Relaxed point defects in Tl2ZrTe3 (P21/m)

Each is one defect in a periodic cell, named by the atoms that it adds and removes. Nearby atoms may have rearranged, and its site needn't be the most stable one. Unless it was free, the lattice is the bulk crystal's, which may come from another functional.

Zr in place of one Te atom (Te23Tl16Zr9, charge -2), relaxed in r2SCAN+rVV10:
48
Lattice="8.406 -8.3737 0.1561 -8.406 -8.3737 -0.1561 -7.0968 0 -11.4017" pbc="T T T"
Te -9.443 -11.755 -11.409
Te -9.39 -2.972 -11.347
Te -9.792 -7.356 -11.128
Te -0.947 -7.347 -11.098
Zr -12.553 -7.362 -10.067
Zr -10.622 -9.84 -9.673
Zr -10.691 -4.865 -9.643
Tl -6.722 -11.321 -9.482
Tl -6.806 -7.257 -9.491
Zr -2.308 -9.333 -9.433
Zr -2.315 -5.39 -9.435
Tl -6.785 -3.365 -9.32
Tl 1.455 -7.284 -8.759
Te -3.765 -11.387 -7.87
Te -3.807 -7.347 -7.909
Te -3.725 -3.248 -7.905
Te -8.602 -9.298 -7.74
Te -0.088 -9.491 -7.553
Te -8.749 -5.389 -7.606
Te -0.111 -5.085 -7.572
Tl -11.24 -7.313 -7.481
Tl -5.513 -13.678 -5.871
Tl -5.659 -5.225 -5.697
Tl -5.651 -9.478 -5.634
Tl 3.082 -9.277 -5.551
Tl -1.533 -7.277 -5.555
Tl -1.502 -11.544 -5.423
Tl -1.551 -2.97 -5.439
Te -6.946 -7.328 -3.676
Te -6.972 -11.665 -3.627
Te -3.294 -13.667 -3.479
Te 1.557 -11.367 -3.493
Te 1.485 -7.33 -3.457
Te -3.284 -9.417 -3.331
Te -3.306 -5.257 -3.341
Te 5.217 -9.355 -3.166
Tl -0.299 -13.613 -1.976
Zr -4.653 -11.534 -1.955
Tl -0.263 -1.023 -1.897
Zr -4.779 -7.377 -1.75
Zr 3.797 -11.505 -1.718
Tl -0.351 -9.388 -1.703
Zr 3.721 -7.272 -1.743
Tl -0.419 -5.336 -1.67
Te -5.952 -9.695 -0.126
Te 2.485 -13.408 -0.011
Te 2.605 -9.356 -0.019
Te 2.588 -5.251 -0.011

Zr in place of one Te atom (Te23Tl16Zr9, charge -4), relaxed in r2SCAN+rVV10:
48
Lattice="8.406 -8.3737 0.1561 -8.406 -8.3737 -0.1561 -7.0968 0 -11.4017" pbc="T T T"
Te -9.422 -11.763 -11.389
Te -9.385 -2.938 -11.356
Te -9.774 -7.362 -11.125
Te -0.998 -7.351 -11.125
Zr -12.498 -7.363 -9.999
Zr -10.681 -9.844 -9.685
Zr -10.695 -4.853 -9.702
Tl -6.789 -7.299 -9.552
Zr -2.385 -9.328 -9.498
Zr -2.371 -5.407 -9.482
Tl -6.689 -11.438 -9.431
Tl -6.75 -3.218 -9.291
Tl 1.621 -7.372 -8.588
Te -3.74 -11.424 -7.861
Te -3.856 -7.358 -7.918
Te -8.545 -9.34 -7.8
Te -3.701 -3.268 -7.848
Te -8.615 -5.345 -7.736
Te -0.194 -9.462 -7.574
Te -0.128 -5.157 -7.605
Tl -11.208 -7.292 -7.265
Tl -5.549 -13.665 -5.797
Tl 3.091 -9.171 -5.783
Tl -5.714 -9.506 -5.662
Tl -5.645 -5.205 -5.676
Tl -1.577 -7.255 -5.559
Tl -1.406 -11.644 -5.436
Tl -1.471 -2.935 -5.428
Te -6.923 -7.333 -3.669
Te -6.978 -11.644 -3.603
Te 1.591 -11.329 -3.53
Te -3.32 -13.651 -3.414
Te -3.292 -9.436 -3.367
Te 1.482 -7.345 -3.449
Te -3.293 -5.264 -3.316
Te 5.134 -9.357 -3.225
Tl -0.278 -13.57 -2.026
Tl -0.347 -1.006 -1.959
Zr -4.623 -11.46 -1.803
Tl -0.386 -9.411 -1.754
Zr -4.751 -7.421 -1.732
Zr 3.748 -7.226 -1.698
Tl -0.406 -5.338 -1.713
Zr 3.805 -11.531 -1.635
Te -5.992 -9.644 -0.124
Te 2.455 -13.466 -0.04
Te 2.534 -9.375 -0.03
Te 2.518 -5.22 0.019

Zr in place of one Te atom (Te23Tl16Zr9, charge +3, atomic moments summing to 0.4 μB), loosely relaxed in r2SCAN+rVV10:
48
Lattice="8.406 -8.3737 0.1561 -8.406 -8.3737 -0.1561 -7.0968 0 -11.4017" pbc="T T T"
Te -9.601 -11.413 -11.36
Te -9.64 -7.245 -11.389
Te -9.631 -3.074 -11.44
Te -0.957 -7.258 -11.041
Tl -6.777 -3.042 -9.77
Tl -6.747 -11.409 -9.663
Zr -10.753 -9.275 -9.592
Tl -6.799 -7.19 -9.601
Zr -10.743 -5.102 -9.64
Tl -6.555 -15.558 -9.501
Zr -2.323 -9.392 -9.449
Zr -2.287 -5.151 -9.333
Te -3.837 -11.434 -8.064
Te -12.128 -7.198 -8.083
Te -3.73 -7.288 -7.96
Te -3.791 -3.051 -8.005
Te -8.523 -9.307 -7.911
Te -8.506 -5.069 -7.932
Te -0.115 -9.346 -7.749
Te -0.043 -5.1 -7.66
Tl 2.771 -9.432 -6.171
Tl -5.834 -9.642 -5.866
Tl -9.805 -7.167 -5.818
Tl -5.513 -5.337 -5.845
Tl -1.616 -11.424 -5.736
Tl -1.481 -7.214 -5.651
Tl -1.517 -3.025 -5.614
Tl 2.426 -6.088 -4.86
Te -7.033 -7.337 -3.772
Te -7.084 -11.8 -3.655
Te 1.328 -11.536 -3.705
Te -3.482 -9.375 -3.573
Te -3.344 -13.48 -3.468
Te -3.299 -5.16 -3.435
Te 4.907 -9.175 -3.329
Zr 2.102 -8.973 -2.875
Zr -4.821 -7.242 -2.057
Tl 0.014 -5.998 -2.131
Zr -4.8 -11.419 -1.969
Tl -0.938 -9.381 -1.887
Tl -0.338 -1.124 -1.866
Tl -0.404 -13.621 -1.844
Zr 3.599 -11.488 -1.828
Zr 4.049 -7.008 -1.454
Te -5.924 -9.308 -0.272
Te 2.446 -13.533 -0.124
Te 2.433 -9.239 -0.106
Te 2.498 -5.114 -0.024

Zr in place of one Te atom (Te23Tl16Zr9, charge +1, atomic moments summing to 0.6 μB), relaxed in r2SCAN+rVV10:
48
Lattice="8.406 -8.3737 0.1561 -8.406 -8.3737 -0.1561 -7.0968 0 -11.4017" pbc="T T T"
Te -9.583 -11.392 -11.392
Te -9.628 -7.225 -11.419
Te -9.669 -3.085 -11.424
Te -0.987 -7.261 -11.002
Tl -6.803 -3.026 -9.76
Tl -6.722 -11.401 -9.68
Zr -10.746 -9.249 -9.641
Tl -6.766 -7.159 -9.625
Zr -10.776 -5.161 -9.647
Tl -6.605 -15.552 -9.452
Zr -2.351 -9.436 -9.457
Zr -2.261 -5.141 -9.341
Te -3.848 -11.472 -8.058
Te -12.147 -7.232 -8.101
Te -3.781 -3.009 -8.064
Te -8.5 -9.283 -7.952
Te -3.699 -7.261 -7.958
Te -8.525 -5.091 -7.946
Te -0.133 -9.366 -7.732
Te -0.043 -5.042 -7.648
Tl 2.778 -9.438 -6.103
Tl -5.791 -9.636 -5.895
Tl -9.847 -7.189 -5.84
Tl -5.532 -5.306 -5.843
Tl -1.613 -11.443 -5.74
Tl -1.419 -7.18 -5.648
Tl -1.541 -2.956 -5.637
Tl 2.438 -6.26 -4.621
Te -7.037 -7.359 -3.781
Te -7.035 -11.82 -3.726
Te 1.285 -11.533 -3.694
Te -3.465 -9.361 -3.581
Te -3.324 -13.477 -3.487
Te -3.318 -5.142 -3.48
Te 4.855 -9.196 -3.304
Zr 2.004 -8.935 -2.841
Zr -4.815 -7.2 -2.067
Zr -4.804 -11.419 -1.998
Tl 0.205 -6.005 -1.979
Zr 3.588 -11.453 -1.869
Tl -0.937 -9.368 -1.899
Tl -0.374 -1.197 -1.905
Tl -0.418 -13.657 -1.833
Zr 4.031 -7.015 -1.479
Te -5.935 -9.307 -0.31
Te 2.438 -13.539 -0.134
Te 2.456 -9.243 -0.091
Te 2.556 -5.06 0.005

Zr in place of one Te atom (Te23Tl16Zr9, charge -1, atomic moments summing to 0.5 μB), relaxed in r2SCAN+rVV10:
48
Lattice="8.406 -8.3737 0.1561 -8.406 -8.3737 -0.1561 -7.0968 0 -11.4017" pbc="T T T"
Te -9.467 -11.738 -11.393
Te -9.441 -2.962 -11.357
Te -9.796 -7.365 -11.081
Te -0.93 -7.322 -11.087
Zr -12.557 -7.358 -10.098
Zr -10.631 -9.86 -9.623
Zr -10.66 -4.861 -9.648
Tl -6.718 -11.319 -9.491
Tl -6.779 -7.279 -9.504
Zr -2.304 -9.304 -9.43
Zr -2.329 -5.371 -9.422
Tl -6.764 -3.318 -9.362
Tl 1.469 -7.279 -8.708
Te -3.756 -11.408 -7.886
Te -3.8 -7.356 -7.903
Te -3.758 -3.269 -7.877
Te -8.628 -9.285 -7.723
Te -8.697 -5.357 -7.673
Te -0.091 -9.494 -7.557
Te -0.109 -5.066 -7.576
Tl -11.303 -7.322 -7.365
Tl -5.57 -13.685 -5.821
Tl -5.648 -5.271 -5.672
Tl -5.622 -9.48 -5.635
Tl 3.026 -9.3 -5.57
Tl -1.514 -7.272 -5.554
Tl -1.498 -11.556 -5.444
Tl -1.542 -2.983 -5.44
Te -6.956 -11.667 -3.634
Te -6.968 -7.358 -3.644
Te -3.298 -13.664 -3.486
Te 1.548 -11.367 -3.518
Te 1.484 -7.343 -3.435
Te -3.265 -9.42 -3.339
Te -3.292 -5.261 -3.344
Te 5.233 -9.335 -3.206
Tl -0.317 -13.595 -1.985
Zr -4.646 -11.564 -1.969
Tl -0.294 -1.031 -1.864
Zr 3.812 -11.453 -1.789
Zr -4.762 -7.372 -1.801
Tl -0.344 -9.393 -1.677
Zr 3.725 -7.289 -1.732
Tl -0.399 -5.335 -1.661
Te -5.928 -9.673 -0.164
Te 2.482 -13.409 -0.058
Te 2.619 -9.367 -0.024
Te 2.587 -5.259 -0.013

Zr in place of one Te atom (Te23Tl16Zr9, charge -3, atomic moments summing to 0.4 μB), loosely relaxed in r2SCAN+rVV10:
48
Lattice="8.406 -8.3737 0.1561 -8.406 -8.3737 -0.1561 -7.0968 0 -11.4017" pbc="T T T"
Te -9.422 -11.766 -11.402
Te -9.395 -2.931 -11.368
Te -9.79 -7.358 -11.092
Te -1.008 -7.333 -11.134
Zr -12.515 -7.355 -9.956
Zr -10.67 -9.868 -9.707
Zr -10.686 -4.839 -9.723
Zr -2.379 -9.304 -9.495
Tl -6.788 -7.289 -9.548
Zr -2.352 -5.381 -9.457
Tl -6.687 -11.431 -9.45
Tl -6.755 -3.222 -9.329
Tl 1.604 -7.361 -8.559
Te -3.747 -11.429 -7.872
Te -3.865 -7.347 -7.924
Te -3.737 -3.257 -7.878
Te -8.547 -9.346 -7.805
Te -8.598 -5.315 -7.734
Te -0.169 -9.463 -7.581
Te -0.125 -5.149 -7.591
Tl -11.126 -7.306 -7.294
Tl -5.598 -13.628 -5.794
Tl -5.701 -9.504 -5.653
Tl 3.038 -9.21 -5.668
Tl -5.619 -5.222 -5.673
Tl -1.569 -7.276 -5.575
Tl -1.491 -2.946 -5.453
Tl -1.405 -11.622 -5.427
Te -6.921 -7.331 -3.665
Te -7.005 -11.631 -3.585
Te 1.584 -11.35 -3.532
Te 1.465 -7.337 -3.453
Te -3.306 -13.652 -3.444
Te -3.293 -9.437 -3.367
Te -3.269 -5.271 -3.317
Te 5.156 -9.375 -3.215
Tl -0.283 -13.576 -2.036
Tl -0.333 -0.987 -1.939
Zr -4.641 -11.485 -1.819
Tl -0.386 -9.412 -1.752
Zr -4.751 -7.394 -1.755
Zr 3.74 -7.282 -1.728
Tl -0.407 -5.343 -1.684
Zr 3.79 -11.541 -1.636
Te -5.951 -9.61 -0.134
Te 2.443 -13.488 -0.023
Te 2.528 -9.371 -0.014
Te 2.542 -5.263 0.001

Zr in place of one Tl atom (Te24Tl15Zr9, charge +3), loosely relaxed in r2SCAN+rVV10:
48
Lattice="8.406 -8.3737 0.1561 -8.406 -8.3737 -0.1561 -7.0968 0 -11.4017" pbc="T T T"
Te -9.226 -7.335 -11.368
Te -9.641 -11.625 -11.332
Te -9.602 -3.062 -11.345
Te -1.358 -7.341 -11.1
Zr -10.705 -9.412 -9.681
Zr -10.718 -5.245 -9.709
Tl -6.635 -2.759 -9.657
Tl -6.639 -11.812 -9.622
Zr -6.881 -7.26 -9.564
Tl -6.864 -15.657 -9.493
Zr -2.432 -9.485 -9.435
Zr -2.455 -5.196 -9.412
Te -4.227 -7.356 -8.154
Te -11.997 -7.333 -8.168
Te -8.136 -9.29 -8.103
Te -8.152 -5.244 -8.121
Te -3.673 -11.683 -7.959
Te -3.732 -2.99 -7.976
Te -0.279 -9.378 -7.637
Te -0.302 -5.195 -7.618
Tl -5.516 -9.556 -5.767
Tl -9.662 -7.255 -5.835
Tl -5.492 -5.228 -5.809
Tl -5.7 -13.675 -5.718
Tl -1.456 -2.956 -5.554
Tl -1.418 -11.545 -5.496
Tl 2.766 -9.428 -5.545
Tl -1.673 -7.296 -5.549
Te -7.024 -11.474 -3.662
Te -6.862 -7.36 -3.733
Te 1.421 -11.633 -3.527
Te -3.284 -9.526 -3.454
Te 1.253 -7.375 -3.509
Te -3.294 -5.106 -3.468
Te -3.394 -13.68 -3.382
Te 5.042 -9.325 -3.192
Zr -4.634 -7.314 -2.111
Zr -4.778 -11.561 -1.99
Tl -0.399 -9.624 -1.861
Tl -0.433 -5.129 -1.912
Zr 3.622 -11.437 -1.802
Zr 3.467 -7.318 -1.769
Tl -0.368 -13.752 -1.739
Tl -0.348 -0.956 -1.725
Te -5.721 -9.31 -0.269
Te 2.65 -13.696 -0.116
Te 2.286 -9.416 0.01
Te 2.243 -5.245 0.026

Zr in place of one Tl atom (Te24Tl15Zr9, charge +2, atomic moments summing to 0.6 μB), relaxed in r2SCAN+rVV10:
48
Lattice="8.406 -8.3737 0.1561 -8.406 -8.3737 -0.1561 -7.0968 0 -11.4017" pbc="T T T"
Te -9.247 -7.34 -11.427
Te -9.668 -11.684 -11.328
Te -4.89 -9.47 -11.319
Te -4.9 -5.189 -11.322
Te -9.627 -2.99 -11.333
Te -1.407 -7.333 -11.05
Zr -6.546 -7.318 -9.85
Zr -10.652 -9.398 -9.696
Zr -10.627 -5.236 -9.702
Tl -6.706 -11.922 -9.595
Tl -6.689 -2.684 -9.628
Tl -6.919 -15.659 -9.438
Zr -2.464 -9.468 -9.369
Zr -2.487 -5.196 -9.364
Te -8.052 -9.299 -8.279
Te -8.031 -5.294 -8.301
Te -11.945 -7.323 -8.183
Te -4.176 -7.335 -8.061
Te -3.697 -11.707 -7.969
Te -3.751 -2.947 -7.982
Te -0.318 -9.389 -7.567
Te -0.362 -5.199 -7.544
Tl -9.477 -7.266 -6.028
Tl -5.579 -9.607 -5.808
Tl -5.565 -5.16 -5.834
Tl -5.71 -13.737 -5.651
Tl -1.442 -2.82 -5.594
Tl -1.417 -11.669 -5.525
Tl 2.787 -9.363 -5.487
Tl -1.679 -7.307 -5.452
Te -6.813 -7.357 -3.754
Te -7.052 -11.5 -3.659
Te 1.404 -11.59 -3.517
Te -3.311 -9.585 -3.496
Te -3.315 -5.041 -3.512
Te 1.175 -7.377 -3.421
Te -3.418 -13.743 -3.346
Te 5.027 -9.263 -3.141
Zr -4.578 -7.308 -2.108
Zr -4.784 -11.62 -1.991
Tl -0.526 -5.072 -1.879
Tl -0.315 -13.788 -1.76
Zr 3.615 -11.38 -1.789
Tl -0.507 -9.67 -1.842
Zr 3.372 -7.324 -1.664
Tl -0.306 -0.91 -1.739
Te -5.685 -9.303 -0.287
Te 2.707 -13.7 -0.127

Tl in place of one Te atom (Te23Tl17Zr8, charge +1), relaxed in r2SCAN+rVV10:
48
Lattice="8.406 -8.3737 0.1561 -8.406 -8.3737 -0.1561 -7.0968 0 -11.4017" pbc="T T T"
Te -9.581 -7.359 -11.366
Te -9.614 -3.205 -11.385
Te -9.586 -11.511 -11.323
Tl -1.071 -7.307 -11.034
Tl -6.515 -15.633 -9.73
Tl -6.737 -3.158 -9.657
Tl -6.759 -11.417 -9.633
Zr -10.722 -9.365 -9.579
Tl -6.729 -7.277 -9.64
Zr -10.733 -5.292 -9.611
Zr -2.476 -9.657 -9.444
Zr -2.418 -5.045 -9.304
Te -3.721 -7.355 -8.11
Te -12.235 -7.323 -8.118
Te -3.811 -11.619 -7.96
Te -0.112 -9.294 -7.955
Te -8.476 -9.35 -7.858
Te -8.493 -5.196 -7.876
Te -3.755 -3.025 -7.884
Te -0.028 -5.261 -7.8
Tl -5.632 -9.431 -5.758
Tl -9.873 -7.27 -5.763
Tl -5.62 -5.335 -5.794
Tl -5.555 -13.612 -5.708
Tl -1.413 -11.375 -5.739
Tl -1.518 -7.285 -5.718
Tl 2.664 -9.5 -5.616
Tl -1.314 -3.171 -5.647
Te -6.996 -11.497 -3.598
Te -7.021 -7.376 -3.646
Te 1.356 -7.336 -3.572
Te 1.341 -11.652 -3.473
Te -3.279 -5.262 -3.459
Te -3.289 -9.427 -3.442
Te -3.22 -13.649 -3.343
Te 5.087 -9.425 -3.312
Zr -4.701 -11.5 -1.967
Zr 3.56 -7.362 -1.966
Zr -4.743 -7.35 -1.992
Zr 3.684 -11.551 -1.899
Tl -0.4 -9.478 -1.754
Tl -0.362 -5.241 -1.713
Tl -0.354 -13.739 -1.603
Tl -0.422 -1.027 -1.625
Te -5.865 -9.421 -0.229
Te 2.553 -13.591 -0.103
Te 2.575 -9.373 -0.127
Te 2.647 -5.301 -0.082

Tl in place of one Te atom (Te23Tl17Zr8, charge +3), loosely relaxed in r2SCAN+rVV10:
48
Lattice="8.406 -8.3737 0.1561 -8.406 -8.3737 -0.1561 -7.0968 0 -11.4017" pbc="T T T"
Te -9.608 -3.132 -11.368
Te -9.642 -11.504 -11.347
Te -9.676 -7.305 -11.342
Te -0.897 -7.335 -11.011
Tl -6.748 -11.45 -9.665
Tl -6.731 -3.149 -9.7
Zr -10.743 -9.376 -9.604
Tl -6.767 -7.27 -9.623
Zr -10.749 -5.183 -9.606
Tl -6.482 -15.66 -9.529
Zr -2.336 -9.443 -9.392
Zr -2.317 -5.223 -9.352
Te -12.103 -7.3 -8.09
Te -3.851 -11.502 -7.993
Te -3.766 -3.144 -7.992
Te -8.516 -9.375 -7.917
Te -3.756 -7.321 -7.918
Te -8.521 -5.174 -7.906
Te -0.087 -9.402 -7.728
Te -0.046 -5.194 -7.724
Tl 2.874 -9.522 -6.045
Tl -5.567 -13.765 -5.778
Tl -5.763 -9.491 -5.787
Tl -9.804 -7.285 -5.754
Tl -5.71 -5.203 -5.796
Tl -1.532 -11.48 -5.672
Tl -1.5 -7.265 -5.655
Tl -1.441 -3.113 -5.652
Te -7.026 -11.765 -3.704
Te -7.048 -7.307 -3.704
Te 1.362 -11.249 -3.547
Te -3.409 -9.407 -3.483
Te -3.372 -5.177 -3.454
Te -3.324 -13.637 -3.41
Te 4.936 -9.29 -3.308
Tl 1.693 -8.037 -3.284
Zr -4.776 -11.511 -2.003
Zr -4.82 -7.299 -2.006
Tl -0.357 -13.516 -1.857
Tl -0.362 -1.146 -1.921
Zr 3.633 -11.478 -1.821
Tl -0.491 -5.404 -1.828
Tl -0.77 -9.46 -1.658
Zr 4.14 -7.26 -1.39
Te -5.937 -9.405 -0.271
Te 2.475 -13.555 -0.097
Te 2.525 -9.304 -0.088
Te 2.556 -5.28 -0.09

Tl in place of one Te atom (Te23Tl17Zr8, charge -1), loosely relaxed in r2SCAN+rVV10:
48
Lattice="8.406 -8.3737 0.1561 -8.406 -8.3737 -0.1561 -7.0968 0 -11.4017" pbc="T T T"
Te -9.585 -11.477 -11.41
Te -9.602 -3.166 -11.365
Te -9.669 -7.251 -11.336
Te -1.049 -7.456 -11.142
Tl -6.723 -11.514 -9.599
Zr -10.787 -9.341 -9.611
Tl -6.623 -7.231 -9.589
Zr -10.769 -5.109 -9.589
Tl -6.759 -3.043 -9.625
Tl -6.72 -15.73 -9.488
Zr -2.404 -9.452 -9.469
Zr -2.408 -5.41 -9.542
Te -12.179 -7.298 -8.125
Te -3.76 -3.171 -8.131
Te -3.854 -11.545 -7.91
Te -8.507 -9.346 -7.939
Te -3.732 -7.331 -7.882
Te -8.494 -5.177 -7.907
Te -0.134 -5.182 -7.751
Te -0.145 -9.431 -7.633
Tl -5.842 -13.804 -5.964
Tl -5.756 -9.503 -5.784
Tl 3.012 -9.536 -5.802
Tl -9.851 -7.279 -5.797
Tl -5.655 -5.158 -5.721
Tl -1.536 -3.057 -5.696
Tl -1.49 -11.528 -5.621
Tl -1.14 -7.256 -5.494
Te -7.039 -11.721 -3.694
Te -7.044 -7.32 -3.695
Tl 1.659 -7.625 -3.551
Te -3.46 -13.649 -3.479
Te 1.367 -11.245 -3.52
Te -3.383 -9.375 -3.512
Te -3.306 -5.172 -3.435
Te 5.159 -9.378 -3.22
Zr -4.726 -11.461 -2.002
Zr -4.778 -7.234 -1.993
Tl -0.457 -13.54 -1.909
Tl -0.23 -5.625 -1.855
Tl -0.348 -1.205 -1.864
Zr 3.642 -11.446 -1.829
Tl -0.623 -9.336 -1.724
Zr 3.866 -7.293 -1.555
Te -5.892 -9.356 -0.284
Te 2.446 -13.56 -0.114
Te 2.509 -5.17 -0.052
Te 2.451 -9.423 -0.025

Tl in place of one Te atom (Te23Tl17Zr8, charge -3), relaxed in r2SCAN+rVV10:
48
Lattice="8.406 -8.3737 0.1561 -8.406 -8.3737 -0.1561 -7.0968 0 -11.4017" pbc="T T T"
Te -9.576 -11.505 -11.345
Te -9.608 -7.356 -11.347
Te -9.613 -3.19 -11.344
Tl -1.062 -7.319 -11.2
Tl -6.673 -7.287 -9.679
Tl -6.683 -3.018 -9.684
Tl -6.977 -15.683 -9.563
Tl -6.641 -11.561 -9.626
Zr -10.765 -9.459 -9.594
Zr -2.286 -9.311 -9.566
Zr -10.796 -5.244 -9.557
Zr -2.249 -5.287 -9.511
Te -12.164 -7.358 -8.123
Te -3.728 -11.509 -7.968
Te -3.774 -7.332 -8.011
Te -3.784 -3.163 -7.981
Te -8.439 -9.397 -7.935
Te -8.438 -5.199 -7.942
Te -0.113 -9.474 -7.679
Te -0.06 -5.139 -7.635
Tl -9.817 -7.292 -5.861
Tl -5.613 -9.424 -5.765
Tl -5.629 -13.643 -5.748
Tl -1.428 -7.31 -5.688
Tl -5.607 -5.323 -5.748
Tl -1.496 -3.033 -5.658
Tl -1.422 -11.568 -5.595
Tl 2.677 -9.46 -5.63
Te -6.988 -11.513 -3.668
Te -7.006 -7.37 -3.615
Te -3.287 -13.602 -3.474
Te 1.424 -11.603 -3.508
Te -3.278 -9.422 -3.471
Te 1.425 -7.35 -3.476
Te -3.26 -5.242 -3.463
Te 5.069 -9.41 -3.34
Zr -4.737 -11.535 -2.002
Zr -4.711 -7.35 -1.998
Zr 3.698 -11.519 -1.842
Tl -0.334 -9.469 -1.816
Tl -0.339 -5.259 -1.783
Zr 3.82 -7.33 -1.709
Tl -0.571 -13.736 -1.604
Tl -0.636 -1.001 -1.617
Te -5.86 -9.403 -0.264
Te 2.542 -13.612 -0.1
Te 2.543 -9.431 -0.101
Te 2.567 -5.183 -0.081

Tl in place of one Te atom (Te23Tl17Zr8, charge -2, atomic moments summing to 0.6 μB), relaxed in r2SCAN+rVV10:
48
Lattice="8.406 -8.3737 0.1561 -8.406 -8.3737 -0.1561 -7.0968 0 -11.4017" pbc="T T T"
Te -9.561 -11.508 -11.36
Te -9.608 -3.193 -11.363
Te -9.607 -7.353 -11.348
Tl -1.108 -7.335 -11.199
Tl -6.684 -7.286 -9.674
Tl -6.687 -3.044 -9.677
Tl -6.639 -11.539 -9.621
Zr -10.757 -9.432 -9.593
Zr -10.777 -5.253 -9.567
Zr -2.307 -9.378 -9.528
Zr -2.266 -5.246 -9.47
Tl 1.406 -7.33 -9.418
Te -12.192 -7.351 -8.138
Te -3.711 -11.516 -7.958
Te -3.752 -7.329 -8.032
Te -3.766 -3.145 -7.978
Te -8.444 -9.385 -7.929
Te -8.441 -5.204 -7.934
Te -0.102 -9.467 -7.666
Te -0.052 -5.141 -7.641
Tl -9.835 -7.29 -5.865
Tl -5.615 -13.613 -5.758
Tl -5.616 -9.438 -5.772
Tl -5.606 -5.312 -5.761
Tl -1.432 -7.298 -5.684
Tl -1.404 -11.564 -5.573
Tl 2.669 -9.506 -5.625
Tl -1.475 -3.029 -5.644
Te -7.004 -11.492 -3.651
Te -7.002 -7.371 -3.646
Te -3.283 -13.589 -3.459
Te 1.384 -11.636 -3.465
Te -3.273 -9.422 -3.465
Te 1.434 -7.343 -3.518
Te -3.262 -5.24 -3.463
Te 5.068 -9.429 -3.334
Zr -4.731 -11.512 -2.004
Zr -4.724 -7.348 -2.003
Zr 3.704 -11.532 -1.85
Tl -0.327 -9.441 -1.8
Zr 3.766 -7.322 -1.775
Tl -0.324 -5.257 -1.78
Tl -0.531 -13.793 -1.601
Tl -0.614 -0.977 -1.632
Te -5.867 -9.396 -0.258
Te 2.539 -13.617 -0.096
Te 2.562 -9.411 -0.103
Te 2.584 -5.197 -0.08
